Relaxed crystal structures

CaAgSnSbO6 (R-3), relaxed in r2SCAN:
{"group": "R-3", "cell": {"a": 5.432, "c": 31.894}, "sites": [["Ca", "6c", 0, 0, 0.3169], ["Ag", "6c", 0, 0, 0.1791], ["Sn", "6c", 0, 0, 0.4188], ["Sb", "6c", 0, 0, 0.0766], ["O", "18f", 0.6901, 0.9753, 0.113], ["O", "18f", 0.6606, 0.7223, 0.0423]]}

NaCaSnSbO6 (R-3), relaxed in r2SCAN:
{"group": "R-3", "cell": {"a": 5.419, "c": 30.996}, "sites": [["Ca", "6c", 0, 0, 0.3169], ["Na", "6c", 0, 0, 0.1795], ["Sn", "6c", 0, 0, 0.4218], ["Sb", "6c", 0, 0, 0.0789], ["O", "18f", 0.6917, 0.9758, 0.1168], ["O", "18f", 0.6603, 0.7214, 0.0437]]}

CaPb(BO3)2 (R-3), relaxed in r2SCAN:
{"group": "R-3", "cell": {"a": 4.952, "c": 16.473}, "sites": [["Ca", "3a", 0, 0, 0], ["Pb", "3b", 0, 0, 0.5], ["B", "6c", 0, 0, 0.2418], ["O", "18f", 0.2716, -0.0122, 0.2442]]}

Ca2GaSb(BO3)4 (P-1), relaxed in r2SCAN:
{"group": "P-1", "cell": {"a": 12, "b": 5.967, "c": 5.957, "alpha": 47.45, "beta": 47.36, "gamma": 47.38}, "sites": [["Ga", "1a", 0, 0, 0], ["Sb", "1d", 0.5, 0, 0], ["Ca", "2i", 0.2286, 0.5198, 0.5182], ["B", "2i", 0.1305, 0.2682, 0.2661], ["B", "2i", 0.6333, 0.2607, 0.2557], ["O", "2i", 1.0031, 0.5674, 0.206], ["O", "2i", 0.4936, 0.5622, 0.2308], ["O", "2i", 0.1132, 1.0009, 0.5603], ["O", "2i", 0.6099, 0.9905, 0.5635], ["O", "2i", 0.2854, 0.2259, 0.99], ["O", "2i", 0.7789, 0.2204, 0.9932]]}

Ca3SnGe2(BO3)6 (P-1), relaxed in r2SCAN:
{"group": "P-1", "cell": {"a": 7.64, "b": 4.754, "c": 10.9, "alpha": 77.24, "beta": 125.46, "gamma": 90.06}, "sites": [["Sn", "1a", 0, 0, 0], ["Ge", "2i", 0.6716, 0.3322, 0.3353], ["Ca", "1d", 0.5, 0, 0], ["Ca", "2i", 0.168, 0.3236, 0.3377], ["B", "2i", 0.0905, 0.1779, 0.6443], ["B", "2i", 0.7423, 0.5133, 0.9778], ["B", "2i", 0.4323, 0.8382, 0.32], ["O", "2i", 0.2632, 0.9504, 0.7375], ["O", "2i", 0.1189, 0.4539, 0.6659], ["O", "2i", 0.8835, 0.1187, 0.5449], ["O", "2i", 0.922, 0.2993, 0.0762], ["O", "2i", 0.7652, 0.7899, 0.995], ["O", "2i", 0.5407, 0.4465, 0.8749], ["O", "2i", 0.6074, 0.616, 0.408], ["O", "2i", 0.4603, 0.1184, 0.3365], ["O", "2i", 0.2246, 0.7744, 0.2303]]}

Ca3Ge2Si(BO3)6 (P-1), relaxed in r2SCAN:
{"group": "P-1", "cell": {"a": 7.492, "b": 4.674, "c": 10.705, "alpha": 77.32, "beta": 125.41, "gamma": 90.02}, "sites": [["Si", "1a", 0, 0, 0], ["Ge", "2i", 0.6636, 0.3342, 0.3322], ["Ca", "1d", 0.5, 0, 0], ["Ca", "2i", 0.1654, 0.3415, 0.3304], ["B", "2i", 0.0882, 0.1774, 0.6448], ["B", "2i", 0.7631, 0.5091, 0.9791], ["B", "2i", 0.4164, 0.8486, 0.3065], ["O", "2i", 0.2657, 0.9512, 0.7388], ["O", "2i", 0.1195, 0.4575, 0.6658], ["O", "2i", 0.877, 0.1173, 0.5472], ["O", "2i", 0.9342, 0.2723, 0.0688], ["O", "2i", 0.7998, 0.7883, 1.0022], ["O", "2i", 0.5489, 0.4547, 0.8824], ["O", "2i", 0.592, 0.6187, 0.4033], ["O", "2i", 0.4484, 0.1259, 0.331], ["O", "2i", 0.206, 0.7949, 0.2016]]}

Ca4Ge3Si(BO3)8 (P-1), relaxed in r2SCAN:
{"group": "P-1", "cell": {"a": 7.503, "b": 4.683, "c": 15.564, "alpha": 89.95, "beta": 133.85, "gamma": 90.02}, "sites": [["Si", "1a", 0, 0, 0], ["Ge", "2i", 0.746, 0.5015, 0.2485], ["Ge", "1f", 0.5, 0, 0.5], ["Ca", "1b", 0, 0, 0.5], ["Ca", "1d", 0.5, 0, 0], ["Ca", "2i", 0.7546, 0.4929, 0.7535], ["B", "2i", 0.0008, -0.0018, 0.7344], ["B", "2i", 0.7581, 0.4986, 0.9843], ["B", "2i", 0.4927, 0.0027, 0.2295], ["B", "2i", 0.2488, 0.5006, 0.4831], ["O", "2i", 0.2014, 0.8189, 0.8049], ["O", "2i", 0.0381, 0.2882, 0.7508], ["O", "2i", 0.7654, 0.8894, 0.661], ["O", "2i", 0.9511, 0.3066, 0.0513], ["O", "2i", 0.8009, 0.7889, 1.0018], ["O", "2i", 0.5203, 0.3958, 0.9121], ["O", "2i", 0.692, 0.821, 0.3017], ["O", "2i", 0.5315, 0.2918, 0.2484], ["O", "2i", 0.2563, 0.897, 0.151], ["O", "2i", 0.4493, 0.321, 0.5543], ["O", "2i", 0.2827, 0.7911, 0.4979], ["O", "2i", 0.0135, 0.3913, 0.4088]]}

CaGeB2O6 (C2/c), relaxed in r2SCAN:
{"group": "C2/c", "cell": {"a": 8.908, "b": 8.239, "c": 4.919, "beta": 106.08}, "sites": [["Ca", "4e", 0, 0.3261, 0.25], ["Ge", "4e", 0, 0.8917, 0.25], ["B", "8f", 0.2911, 0.0833, 0.2177], ["O", "8f", 0.1138, 0.0771, 0.1335], ["O", "8f", 0.3558, 0.2453, 0.3048], ["O", "8f", 0.3445, 0.0218, -0.0206]]}

CaGeB2O6 (R-3c), relaxed in r2SCAN:
{"group": "R-3c", "cell": {"a": 4.695, "c": 31.595}, "sites": [["Ca", "6a", 0, 0, 0.25], ["Ge", "6b", 0, 0, 0], ["B", "12c", 0, 0, 0.3663], ["O", "36f", 0.0665, 0.7126, 0.0351]]}
